Relaxed structures: P2/c ScTaO4(010) on R-3c Al2O3(01-12)

1 cell of ScTaO4(010) on 1 of Al2O3(01-12), with [100] along [2-1-10]; the film is strained by +0.9% and −1.9% in the plane and +0.8% along its normal. The learned potential PET-MAD placed the film on the substrate, for up to three pairs of terminations. DFT then relaxed up to 6 Å on each side of the interface, with the rest of the substrate held and the rest of the film rigid, and the same atoms of each slab alone.

The strained slab of P2/c ScTaO4(010) alone (32 O, 8 Sc and 8 Ta atoms), relaxed in r2SCAN+rVV10:
48
Lattice="4.7491 0 0 0 5.1145 0 0 0 34.56" pbc="T T F"
O 0.192 1.642 6.515
O 2.477 3.601 6.515
Sc 3.709 0.064 7.03
Ta 1.335 2.621 7.615
O 2.414 1.034 8.127
O 0.256 4.209 8.127
O 0.289 1.663 9.306
O 2.382 3.578 9.306
Ta 1.336 0.063 9.751
Sc 3.71 2.62 10.555
O 2.583 0.871 10.908
O 0.089 4.37 10.908
O 0.091 1.816 12.224
O 2.584 3.422 12.228
Sc 3.71 0.063 12.555
Ta 1.335 2.621 13.403
O 2.381 1.001 13.822
O 0.294 4.245 13.821
O 0.29 1.684 15.017
O 2.38 3.557 15.02
Ta 1.334 0.064 15.436
Sc 3.709 2.619 16.286
O 2.582 0.867 16.614
O 0.091 4.373 16.614
O 0.091 1.816 17.944
O 2.584 3.422 17.947
Sc 3.71 0.063 18.274
Ta 1.335 2.621 19.123
O 2.381 1.001 19.542
O 0.294 4.245 19.541
O 0.29 1.684 20.737
O 2.38 3.557 20.739
Ta 1.334 0.064 21.156
Sc 3.709 2.619 22.005
O 2.582 0.867 22.333
O 0.091 4.373 22.334
O 0.091 1.808 23.643
O 2.583 3.432 23.646
Sc 3.71 0.063 24.007
Ta 1.335 2.62 24.798
O 2.385 1.028 25.256
O 0.287 4.218 25.256
O 0.257 1.643 26.42
O 2.407 3.596 26.425
Ta 1.329 0.061 26.944
Sc 3.705 2.615 27.506
O 2.469 1.049 28.043
O 0.186 4.191 28.041
